Relaxed structures from a DFT study of these cases:
- an O vacancy with added F near the interface of amorphous Al2O3 on amorphous InGaZn4O7
- an O vacancy near the interface of amorphous Al2O3 on amorphous InGaZn4O7

They can include metastable forms and reference structures, such as a clean host or a free molecule. Learned potentials proposed many of the starting structures, and made any amorphous part.

A periodic cell (Al52FGa11In11O154Zn44, charge +1), relaxed in r2SCAN:
273
Lattice="11 0 0 0 11 0 0 0 25.5228" pbc="T T T"
Al 3.595 1.366 0.043
Zn 3.534 4.384 0.052
Zn 0.538 1.347 0.213
O 5.474 3.85 0.17
O 8.564 7.767 0.183
Al 10.653 4.588 0.358
Zn 2.232 6.952 0.366
Zn 5.079 8.635 0.389
Ga 6.628 0.505 0.511
Zn 10.508 7.899 0.498
O 7.007 9.74 0.572
In 7.556 5.827 0.671
O 3.197 8.836 0.799
Zn 8.606 2.303 1.427
O 2.977 5.598 1.444
O 6 7.204 1.437
O 3.926 1.877 1.706
O 10.412 1.558 1.843
O 6.859 1.366 2.121
O 7.747 3.982 2.062
O 10.834 4.472 2.15
O 0.864 7.59 2.103
In 7.74 8.456 2.118
In 5.686 3.19 2.27
Zn 4.453 6.511 2.383
Zn 1.346 5.691 2.592
O 8.681 6.598 2.57
Zn 2.361 8.879 2.639
Zn 10.718 10.886 2.779
O 9.543 9.355 2.944
O 1.67 10.665 3.045
Ga 3.045 0.944 3.054
Zn 0.33 2.77 3.173
O 4.865 4.87 3.325
Zn 10.479 7.677 3.542
In 8.944 4.81 3.633
O 3.792 7.893 3.632
O 6.95 9.581 3.653
Zn 6.313 0.608 3.841
O 2.152 2.415 3.827
O 4.402 10.969 3.812
O 5.467 2.496 4.389
Zn 5.258 8.952 4.434
O 1.95 5.448 4.453
Ga 8.658 10.012 4.591
O 10.199 3.356 4.716
In 3.431 3.834 4.668
O 10.296 0.154 4.78
Zn 5.739 5.749 4.83
O 0.939 8.367 4.85
O 9.96 6.295 5.037
Zn 2.613 7.279 5.09
Zn 1.052 10.319 5.168
O 7.674 0.429 5.346
O 7.565 5.007 5.271
O 6.364 7.383 5.555
Zn 4.322 0.535 5.684
In 0.381 4.816 5.757
O 8.94 8.636 5.782
Zn 9.443 1.572 5.874
Ga 8.142 6.864 5.889
O 4.654 4.655 6.098
O 2.466 0.228 6.168
In 6.458 3.239 6.159
O 5.053 9.749 6.207
In 10.768 7.949 6.601
O 1.847 3.579 6.669
O 3.282 7.695 6.846
Zn 6.661 10.762 6.894
O 5.43 1.442 7.044
Zn 1.552 1.654 6.969
O 8.213 2.449 7.119
Zn 5.366 8.126 7.224
O 0.597 6.161 7.434
Zn 2.869 9.586 7.377
O 0.823 9.464 7.482
O 10.741 1.475 7.55
O 8.752 6.889 7.713
Zn 4.683 5.088 7.987
O 6.262 4.015 8.21
Zn 2.366 6.785 8.249
O 6.775 9.579 8.417
Zn 9.741 2.857 8.469
Ga 1.989 3.811 8.533
O 5.611 6.737 8.519
Zn 4.251 1.159 8.559
Zn 0.097 10.847 8.587
Zn 6.987 2.284 8.712
Zn 7.318 5.636 8.739
O 2.592 2.098 8.895
Zn 10.307 5.729 8.95
O 3.87 10.271 8.93
O 3.129 5.097 9.145
O 8.824 4.482 9.198
In 8.354 8.457 9.159
O 0.409 3.98 9.428
O 9.515 10.136 9.616
O 5.716 1.377 9.907
O 2.373 7.67 9.904
O 8.597 2.041 10.05
Zn 5.668 10.169 10.037
O 1.18 10.954 10.234
O 10.43 7.142 10.273
O 7.553 7.01 10.424
Zn 5.552 7.242 10.382
Ga 8.518 0.337 10.713
In 2.856 9.569 10.687
Ga 8.441 3.741 10.896
In 2.201 1.657 10.974
Ga 1.071 7.23 11.095
Zn 3.45 5.084 11.227
O 4.768 8.775 11.265
Zn 10.763 9.935 11.262
O 7.136 10.364 11.302
Ga 5.453 2.429 11.374
O 6.689 3.819 11.405
Zn 0.42 4.307 11.413
O 3.754 3.159 11.547
O 3.537 0.27 11.807
O 9.598 4.866 11.768
Zn 8.999 6.883 11.777
O 4.972 6.066 11.9
O 1.663 5.707 12.044
O 1.173 8.833 12.017
O 9.682 0.315 12.145
O 0.712 2.535 12.146
O 9.308 8.653 12.581
Zn 6.501 5.288 12.748
Ga 10.202 1.787 13.038
Zn 4.699 7.713 12.966
Zn 7.708 9.629 12.987
O 5.688 1.605 13.131
O 8.633 2.793 13.213
Al 4.148 0.498 13.421
O 8.084 6.132 13.618
Zn 10.925 8.706 13.588
Zn 9.417 4.737 13.745
Zn 4.303 3.277 13.935
O 2.99 7.391 13.882
Al 1.816 5.96 14.009
O 6.363 8.21 14.108
O 3.214 1.67 14.231
Ga 7.098 2.432 14.159
Zn 1.57 2.681 14.188
O 2.855 4.497 14.245
O 0.28 6.958 14.193
O 6.193 4.097 14.324
O 0.102 4.214 14.335
O 4.223 9.918 14.324
O 0.042 1.399 14.562
O 7.119 10.594 14.594
F 1.414 9.643 14.687
Al 7.713 7.303 14.921
Al 2.902 8.794 14.895
Al 5.765 9.605 15.198
O 9.165 8.059 15.727
O 7.651 1.892 15.877
Al 10.965 6.925 15.931
Al 5.908 4.814 16.029
O 1.472 5.775 16.006
O 4.389 5.789 16.047
Al 7.721 0.161 16.127
Al 0.221 4.273 16.105
Al 3.095 4.444 16.131
Al 10.533 1.256 16.202
O 1.75 3.211 16.24
O 4.65 3.288 16.159
O 9.463 10.811 16.153
O 7.011 6.39 16.261
O 5.393 0.201 16.547
O 9.962 5.59 16.531
O 3.175 8.358 16.564
O 6.284 8.898 16.737
O 10.242 2.949 16.912
Al 9.836 9.249 16.889
O 7.331 4.162 16.994
O 0.377 8.366 16.956
Al 4.826 1.807 17.094
O 0.725 0.693 17.272
Al 8.444 5.453 17.453
Al 3.591 6.524 17.503
Al 1.698 2.059 17.571
Al 7.737 2.56 17.581
Al 1.926 8.68 17.808
O 7.559 0 17.894
O 3.313 1.499 17.945
O 3.118 4.792 17.933
Al 6.455 7.502 17.87
Al 5.958 10.234 18.052
O 6.087 2.345 18.289
O 5.083 6.561 18.485
O 7.786 6.622 18.633
O 2.432 7.242 18.642
O 9.481 9.461 18.624
O 8.951 1.891 18.753
O 2.19 10.059 18.825
O 1.159 3.063 18.91
Al 10.291 3.124 18.963
O 9.147 4.528 18.953
O 5.96 8.818 19.139
Al 8.911 0.146 19.217
Al 3.286 0.348 19.293
O 5.026 0.117 19.389
Al 2.532 4.278 19.501
Al 5.659 3.125 19.791
Al 9.96 8.466 20
O 3.881 3.121 20.12
O 6.461 4.679 20.072
O 1.13 5.351 20.076
Al 8.243 5.572 20.125
Al 5.225 5.942 20.138
O 0.693 8.439 20.132
O 10.611 0.279 20.277
Al 1.984 7.022 20.351
Al 1.107 10.172 20.416
O 9.443 6.902 20.454
O 3.58 5.594 20.646
Al 5.012 8.652 20.627
O 7.745 10.955 20.565
O 2.374 0.435 20.806
O 10.507 3.054 20.847
Al 6.071 0.375 20.918
O 3.279 8.36 21.004
O 5.828 2.09 21.198
O 5.839 7.177 21.243
Al 0.546 4.375 21.398
O 9.381 9.146 21.544
Al 10.704 1.479 21.652
O 5.285 9.994 21.7
Al 4.152 2.654 21.884
O 2.169 3.77 22.044
O 8.35 5.54 22
O 1.817 6.66 22.153
Al 9.011 7.313 22.155
Al 8.412 10.521 22.203
O 0.886 10.072 22.375
O 9.214 1.176 22.531
Al 3.261 5.359 22.528
Al 2.289 0.322 22.604
O 3.898 1.15 22.791
O 4.673 4.1 22.832
Al 2.947 8.083 22.78
O 1.017 1.644 22.926
O 6.822 0.334 23.005
O 10.764 4.795 22.952
Al 5.957 7.218 23.127
O 7.63 7.887 23.057
O 4.184 6.843 23.194
Al 8.92 4.595 23.341
O 10.418 7.51 23.254
O 7.52 3.39 23.406
Al 10.62 9.304 23.441
Al 5.041 10.567 23.416
O 3.219 9.85 23.509
Al 7.875 1.675 23.565
Al 0.785 6.365 23.663
Al 1.591 3.287 23.777
O 8.967 9.948 23.858
Al 6.004 4.208 24.016
O 2.24 5.103 24.096
O 5.74 8.875 24.106
O 6.498 5.867 24.244
O 1.899 7.878 24.247
Al 7.705 8.893 24.554
O 2.973 2.744 24.756
Al 2.104 9.573 25.049
O 5.025 0.423 25.096
O 0.358 3.168 25.119
O 9.051 4.746 25.123
O 0.277 9.542 25.142
O 8.008 1.477 25.286
O 0.311 6.152 25.432
O 2.153 0.329 25.517

A periodic cell (Al52FGa11In11O154Zn44, net moment 1 μB), relaxed in r2SCAN:
273
Lattice="11 0 0 0 11 0 0 0 25.5228" pbc="T T T"
Al 3.629 1.351 0.021
Zn 3.556 4.384 0.056
Zn 0.56 1.334 0.195
O 5.507 3.88 0.164
O 8.566 7.745 0.167
Al 10.682 4.571 0.35
Zn 2.231 6.971 0.399
Zn 5.088 8.629 0.388
Ga 6.646 0.491 0.518
Zn 10.511 7.891 0.466
O 7.015 9.723 0.577
In 7.562 5.805 0.68
O 3.207 8.847 0.792
Zn 8.611 2.303 1.417
O 2.983 5.591 1.441
O 5.999 7.196 1.428
O 3.944 1.871 1.68
O 10.417 1.549 1.803
O 6.868 1.359 2.117
O 7.745 3.972 2.053
O 10.848 4.458 2.137
O 0.876 7.592 2.091
In 7.741 8.437 2.126
In 5.693 3.19 2.274
Zn 4.456 6.508 2.389
O 8.667 6.573 2.545
Zn 1.349 5.676 2.595
Zn 2.371 8.886 2.634
Zn 10.687 10.883 2.748
Ga 3.048 0.956 3.03
O 9.543 9.334 2.953
O 1.662 10.677 3
Zn 0.316 2.76 3.17
O 4.86 4.866 3.323
Zn 10.502 7.672 3.535
In 8.932 4.8 3.634
O 3.791 7.898 3.629
O 6.957 9.589 3.649
Zn 6.31 0.619 3.847
O 2.146 2.412 3.803
O 4.391 10.971 3.8
O 5.474 2.494 4.378
Zn 5.261 8.961 4.423
O 1.936 5.464 4.46
Ga 8.656 10.016 4.603
O 10.18 3.347 4.709
In 3.41 3.837 4.67
O 10.287 0.168 4.758
Zn 5.737 5.756 4.821
O 0.949 8.409 4.847
O 9.944 6.331 5.018
Zn 2.61 7.284 5.092
Zn 1.074 10.37 5.063
O 7.673 0.442 5.347
O 7.558 5.012 5.271
O 6.361 7.397 5.538
Zn 4.286 0.541 5.674
In 0.356 4.825 5.763
O 8.922 8.669 5.842
Zn 9.427 1.591 5.872
Ga 8.141 6.871 5.883
O 4.646 4.668 6.086
O 2.425 0.23 6.162
In 6.443 3.249 6.157
O 5.042 9.765 6.194
In 10.786 8 6.59
O 1.839 3.577 6.663
O 3.254 7.716 6.856
Zn 6.637 10.795 6.884
O 5.392 1.461 7.03
Zn 1.504 1.656 6.977
O 8.19 2.461 7.131
Zn 5.324 8.129 7.192
O 0.578 6.195 7.432
Zn 2.827 9.608 7.377
O 10.703 1.461 7.582
O 0.825 9.423 7.617
O 8.702 6.85 7.716
Zn 4.643 5.102 7.967
O 6.223 4.027 8.213
Zn 2.318 6.837 8.273
O 6.748 9.634 8.42
Zn 4.207 1.203 8.54
Zn 9.705 2.873 8.481
Ga 1.959 3.836 8.522
O 5.554 6.754 8.499
Zn 0.054 10.842 8.636
Zn 6.964 2.304 8.722
Zn 7.278 5.631 8.744
O 2.539 2.115 8.908
Zn 10.257 5.737 8.901
O 3.826 10.315 8.924
O 3.094 5.13 9.146
In 8.324 8.476 9.081
O 8.787 4.482 9.261
O 0.386 4.014 9.431
O 9.482 10.117 9.671
O 5.659 1.417 9.899
O 2.354 7.707 9.955
Zn 5.64 10.222 10.01
O 8.565 2.038 10.062
O 10.421 7.094 10.29
Zn 5.484 7.267 10.348
O 1.125 10.956 10.312
O 7.481 7.048 10.361
Ga 8.488 0.337 10.736
In 2.817 9.617 10.677
In 2.138 1.703 10.977
Ga 8.405 3.713 10.955
Ga 1.043 7.26 11.124
Zn 3.432 5.111 11.193
O 4.741 8.829 11.225
O 7.049 10.461 11.337
Ga 5.398 2.462 11.366
O 6.627 3.854 11.391
Zn 0.386 4.423 11.381
Zn 10.721 9.932 11.363
O 3.704 3.191 11.548
Zn 8.893 6.839 11.671
O 3.47 0.305 11.811
O 9.551 4.894 11.815
O 4.915 6.126 11.922
O 0.661 2.648 12.13
O 1.685 5.766 12.108
O 9.641 0.326 12.178
O 1.036 8.783 12.177
O 9.155 8.615 12.505
Zn 6.404 5.273 12.762
Zn 4.764 7.84 12.933
Ga 10.173 1.843 13.001
Zn 7.577 9.619 12.964
O 5.626 1.631 13.139
O 8.557 2.765 13.087
Al 4.092 0.575 13.406
O 7.964 6.164 13.614
Zn 10.601 8.26 13.572
Zn 9.271 4.778 13.765
O 3.065 7.565 13.888
Zn 4.304 3.263 14.029
Al 2.051 6.098 14.031
Zn 1.514 2.816 14.118
O 6.323 8.344 14.095
O 3.111 1.703 14.226
Ga 7.098 2.372 14.151
O 6.205 4.053 14.345
O 2.777 4.47 14.259
O 4.242 10.044 14.339
O 0.164 1.306 14.395
O 0.412 6.835 14.381
O 10.775 3.998 14.48
O 7.208 10.672 14.608
Al 7.564 7.317 14.937
Al 2.965 8.935 14.941
F 1.409 9.862 14.872
Al 5.792 9.794 15.271
Al 0.323 0.16 15.613
O 9.016 7.942 15.745
O 7.81 1.886 15.815
O 9.744 10.464 15.949
Al 8.121 0.177 16
Al 5.949 4.791 16.049
O 4.611 3.216 16.137
O 4.397 5.674 16.054
O 1.938 5.994 16.111
Al 0.343 6.736 16.142
Al 10.875 3.92 16.199
Al 3.044 4.391 16.173
O 6.833 6.406 16.224
O 1.562 3.261 16.302
O 5.352 0.18 16.569
O 3.178 8.519 16.588
O 10.192 5.543 16.732
O 6.315 8.9 16.705
Al 9.741 8.982 16.944
O 7.458 4.197 16.956
O 0.389 8.3 17.009
O 0.934 0.574 17.103
Al 4.877 1.794 17.134
O 9.899 2.964 17.239
Al 3.503 6.415 17.45
Al 8.011 2.585 17.521
Al 1.673 2.028 17.579
Al 8.601 5.39 17.59
O 7.755 10.943 17.733
Al 6.415 7.456 17.795
Al 1.962 8.696 17.861
O 3.328 1.541 17.972
O 3.134 4.666 17.989
Al 6.083 10.237 17.997
O 6.214 2.368 18.208
O 5.023 6.561 18.457
O 7.787 6.613 18.581
O 2.422 7.204 18.618
O 9.52 9.411 18.658
O 2.25 10.068 18.871
O 8.841 1.873 19.034
O 1.116 2.938 18.971
Al 10.222 3.078 19.117
O 9.151 4.557 19.134
O 5.992 8.816 19.093
Al 8.963 0.117 19.236
O 5.127 0.153 19.346
Al 3.366 0.366 19.301
Al 2.54 4.176 19.561
Al 5.767 3.089 19.738
O 3.972 3.069 20.144
O 6.46 4.689 20.065
O 1.13 5.309 20.062
Al 5.195 5.921 20.093
O 0.75 8.42 20.137
Al 10.022 8.49 20.067
Al 8.174 5.627 20.182
O 10.692 0.255 20.271
Al 2.023 6.966 20.339
Al 1.197 10.154 20.448
O 9.367 6.974 20.476
O 3.571 5.558 20.64
Al 5.053 8.627 20.581
O 7.786 10.8 20.556
O 2.465 0.427 20.827
Al 6.142 0.331 20.899
O 10.518 3.038 20.953
O 3.321 8.32 20.979
O 5.962 2.064 21.165
O 5.868 7.142 21.197
Al 0.545 4.39 21.424
O 9.535 9.177 21.64
Al 10.752 1.438 21.678
O 5.307 9.969 21.667
Al 4.323 2.604 21.874
O 2.159 3.785 22.025
O 8.356 5.558 22.04
O 1.833 6.644 22.144
Al 9.039 7.301 22.2
Al 8.431 10.476 22.233
O 0.96 10.065 22.38
O 9.243 1.127 22.527
Al 3.281 5.325 22.517
Al 2.361 0.318 22.617
O 3.992 1.13 22.788
O 4.72 4.077 22.816
Al 2.981 8.059 22.76
O 1.077 1.62 22.934
O 6.85 0.308 22.979
O 10.769 4.83 22.965
O 7.637 7.948 23.003
Al 5.984 7.21 23.095
O 4.218 6.815 23.159
O 10.444 7.495 23.286
O 7.548 3.375 23.395
Al 8.944 4.586 23.354
Al 10.632 9.304 23.403
Al 5.079 10.539 23.398
O 3.269 9.829 23.49
Al 7.902 1.656 23.55
Al 0.822 6.354 23.673
Al 1.646 3.268 23.764
O 8.98 9.943 23.9
Al 6.04 4.215 24.012
O 2.274 5.085 24.087
O 5.757 8.854 24.102
O 6.547 5.875 24.213
O 1.948 7.855 24.239
Al 7.712 8.884 24.563
O 3.036 2.739 24.73
Al 2.127 9.561 25.02
O 5.055 0.398 25.085
O 0.403 3.162 25.096
O 9.072 4.721 25.132
O 0.305 9.526 25.111
O 8.011 1.467 25.273
O 0.34 6.14 25.434
O 2.181 0.326 25.454

A periodic cell (Al52FGa11In11O154Zn44, charge +1), relaxed in r2SCAN:
273
Lattice="11 0 0 0 11 0 0 0 25.5228" pbc="T T T"
O 2.186 0.316 0
Al 3.63 1.346 0.052
Zn 3.566 4.381 0.063
Zn 0.563 1.325 0.211
O 5.52 3.885 0.182
O 8.569 7.744 0.184
Al 10.688 4.57 0.362
Zn 2.256 6.955 0.384
Zn 5.096 8.629 0.396
Ga 6.652 0.493 0.525
Zn 10.523 7.894 0.453
O 7.014 9.723 0.591
In 7.569 5.811 0.68
O 3.213 8.832 0.804
Zn 8.62 2.307 1.421
O 6.015 7.193 1.446
O 2.993 5.59 1.455
O 3.956 1.874 1.709
O 10.426 1.557 1.837
O 6.879 1.363 2.129
O 7.764 3.981 2.074
O 0.873 7.598 2.103
In 7.749 8.447 2.135
O 10.853 4.466 2.154
In 5.708 3.192 2.281
Zn 4.462 6.515 2.394
Zn 1.353 5.695 2.593
O 8.7 6.597 2.581
Zn 2.366 8.887 2.638
Zn 10.7 10.893 2.788
Ga 3.051 0.953 3.049
O 9.541 9.355 2.976
O 1.668 10.677 3.044
Zn 0.33 2.773 3.181
O 4.876 4.874 3.332
Zn 10.487 7.673 3.534
O 3.794 7.9 3.639
In 8.947 4.813 3.651
O 6.955 9.582 3.668
O 2.159 2.423 3.817
O 4.399 10.978 3.823
Zn 6.314 0.617 3.855
O 5.485 2.505 4.388
Zn 5.262 8.958 4.444
O 1.95 5.463 4.46
Ga 8.652 10.013 4.622
O 10.203 3.368 4.725
In 3.43 3.843 4.658
O 10.287 0.169 4.798
Zn 5.742 5.756 4.839
O 0.941 8.392 4.854
O 9.958 6.318 5.054
Zn 2.614 7.293 5.098
Zn 1.06 10.348 5.129
O 7.565 5.016 5.284
O 7.669 0.438 5.367
O 6.359 7.389 5.573
Zn 4.291 0.538 5.692
In 0.379 4.832 5.765
O 8.924 8.652 5.842
Zn 9.43 1.573 5.921
Ga 8.136 6.863 5.919
O 4.639 4.663 6.096
O 2.433 0.242 6.182
In 6.449 3.244 6.176
O 5.035 9.758 6.213
In 10.778 7.973 6.598
O 1.823 3.576 6.676
O 3.25 7.715 6.866
Zn 6.631 10.793 6.903
O 5.394 1.462 7.037
Zn 1.503 1.65 7.011
O 8.203 2.48 7.145
Zn 5.341 8.139 7.231
O 0.578 6.177 7.446
Zn 2.836 9.608 7.391
O 10.704 1.469 7.616
O 0.809 9.453 7.557
O 8.72 6.862 7.747
Zn 4.653 5.111 7.976
O 6.232 4.037 8.211
Zn 2.326 6.829 8.28
O 6.752 9.611 8.421
Zn 9.702 2.871 8.54
Ga 1.965 3.837 8.531
O 5.558 6.752 8.528
Zn 4.221 1.207 8.558
Zn 0.05 10.829 8.651
Zn 6.985 2.34 8.769
Zn 7.283 5.619 8.821
O 2.546 2.117 8.909
Zn 10.236 5.728 8.925
O 3.846 10.314 8.931
O 3.097 5.133 9.149
In 8.341 8.495 9.128
O 8.784 4.474 9.347
O 0.385 4.012 9.424
O 9.501 10.129 9.701
O 5.666 1.418 9.914
O 2.341 7.733 9.943
Zn 5.668 10.233 10.026
O 8.553 2.037 10.072
O 10.42 7.118 10.275
O 1.156 10.946 10.301
O 7.483 7.064 10.383
Zn 5.485 7.272 10.375
In 2.844 9.622 10.687
Ga 8.529 0.36 10.803
In 2.142 1.699 10.986
Ga 8.414 3.674 11.082
Ga 1.041 7.271 11.115
Zn 3.445 5.104 11.213
O 4.753 8.837 11.25
O 7.09 10.435 11.337
Ga 5.403 2.476 11.377
O 6.601 3.896 11.365
Zn 0.394 4.418 11.37
Zn 10.763 9.991 11.42
O 3.699 3.184 11.54
Zn 8.907 6.866 11.675
O 3.463 0.304 11.84
O 9.584 4.927 11.857
O 4.917 6.131 11.945
O 1.69 5.77 12.086
O 9.722 0.404 12.194
O 0.707 2.674 12.152
O 1.047 8.776 12.198
O 9.182 8.634 12.523
Zn 6.436 5.29 12.774
O 8.484 2.685 12.921
Zn 4.735 7.83 12.958
Zn 7.574 9.587 12.976
O 5.637 1.631 13.13
Ga 10.189 1.951 13.095
Al 4.125 0.552 13.423
O 7.98 6.211 13.625
Zn 10.653 8.274 13.574
Zn 9.515 5.104 13.819
O 3.004 7.548 13.89
Al 2.019 6.063 14.027
Ga 7.117 2.413 14.117
Zn 1.577 2.726 14.125
Zn 4.323 3.259 14.054
O 6.302 8.32 14.119
O 2.748 4.433 14.24
O 0.264 1.197 14.338
O 3.185 1.67 14.301
O 6.197 4.067 14.343
O 0.246 6.646 14.292
O 10.579 3.723 14.439
O 4.24 10.007 14.354
O 7.205 10.638 14.608
F 1.399 9.773 14.918
Al 7.553 7.318 14.971
Al 2.979 8.895 14.974
Al 5.797 9.776 15.288
Al 0.328 0.114 15.615
O 7.821 1.886 15.766
O 9.051 7.878 15.767
O 9.738 10.429 15.932
Al 8.128 0.177 15.975
O 4.37 5.686 16.032
O 1.868 5.994 16.019
Al 5.921 4.773 16.065
Al 0.25 6.691 16.099
O 4.605 3.236 16.156
Al 10.796 3.798 16.16
Al 3 4.411 16.159
O 6.838 6.377 16.248
O 1.52 3.247 16.274
O 5.345 0.157 16.573
O 10.132 5.441 16.642
O 3.194 8.446 16.618
O 6.38 8.894 16.714
O 7.423 4.152 16.977
O 0.375 8.246 16.995
Al 9.736 8.964 16.954
O 0.914 0.558 17.105
Al 4.856 1.782 17.12
O 9.873 2.865 17.258
Al 3.524 6.442 17.448
Al 7.981 2.53 17.534
Al 1.652 2.017 17.57
Al 8.559 5.363 17.571
O 7.764 10.996 17.721
Al 6.428 7.453 17.818
Al 1.94 8.654 17.875
O 3.31 1.529 17.958
O 3.089 4.691 17.957
Al 6.1 10.244 18.006
O 6.188 2.334 18.208
O 5.034 6.543 18.46
O 7.799 6.605 18.585
O 2.418 7.175 18.629
O 9.503 9.412 18.658
O 2.242 10.048 18.854
O 1.105 2.939 18.958
O 8.796 1.889 19.099
Al 10.206 3.064 19.13
O 9.171 4.561 19.114
O 5.987 8.812 19.092
O 5.118 0.137 19.348
Al 8.961 0.13 19.254
Al 3.357 0.348 19.284
Al 2.528 4.178 19.533
Al 5.764 3.081 19.734
O 3.964 3.084 20.126
O 6.469 4.679 20.064
O 1.135 5.294 20.081
Al 5.202 5.912 20.105
O 0.743 8.411 20.119
Al 10.012 8.49 20.069
Al 8.193 5.614 20.179
O 10.685 0.249 20.268
Al 2.027 6.95 20.351
Al 1.193 10.144 20.438
O 9.365 6.973 20.483
O 3.572 5.561 20.646
Al 5.048 8.627 20.587
O 7.772 10.784 20.561
O 2.458 0.421 20.811
Al 6.129 0.331 20.901
O 10.528 3.027 20.963
O 3.314 8.322 20.985
O 5.94 2.061 21.165
O 5.865 7.143 21.203
Al 0.561 4.368 21.44
O 9.536 9.175 21.648
Al 10.752 1.425 21.686
O 5.302 9.967 21.677
Al 4.296 2.614 21.867
O 8.37 5.544 22.044
O 2.178 3.766 22.051
O 1.834 6.638 22.155
Al 9.039 7.291 22.207
Al 8.421 10.467 22.238
O 0.962 10.055 22.368
O 9.241 1.116 22.531
Al 3.287 5.324 22.528
Al 2.362 0.311 22.603
O 3.982 1.133 22.785
O 4.723 4.077 22.825
Al 2.978 8.062 22.766
O 6.845 0.308 22.992
O 1.076 1.605 22.95
O 10.783 4.813 22.983
O 7.639 7.938 23.013
Al 5.982 7.21 23.101
O 4.217 6.819 23.17
O 10.443 7.489 23.297
O 7.555 3.37 23.41
Al 8.954 4.575 23.362
Al 10.631 9.302 23.397
Al 5.076 10.548 23.406
O 3.263 9.837 23.506
Al 7.905 1.65 23.559
Al 0.823 6.349 23.68
Al 1.651 3.256 23.784
O 8.977 9.938 23.907
Al 6.045 4.211 24.017
O 2.283 5.083 24.105
O 5.76 8.856 24.112
O 6.546 5.873 24.224
O 1.946 7.857 24.247
Al 7.711 8.881 24.569
O 3.036 2.73 24.756
Al 2.13 9.562 25.035
O 5.057 0.404 25.099
O 0.406 3.153 25.12
O 9.077 4.72 25.145
O 0.307 9.535 25.108
O 8.024 1.464 25.285
O 0.348 6.138 25.448
